Relaxed crystal structures

SnTe2 (P-3m1), relaxed in rev-vdW-DF2:
{"group": "P-3m1", "cell": {"a": 4.365, "c": 5.687}, "sites": [["Sn", "1a", 0, 0, 0], ["Te", "2d", "1/3", "2/3", 0.3074]]}

ScTe2 (P-3m1), relaxed in rVV10:
{"group": "P-3m1", "cell": {"a": 4.045, "c": 6.603}, "sites": [["Sc", "1a", 0, 0, 0], ["Te", "2d", "1/3", "2/3", 0.2665]]}
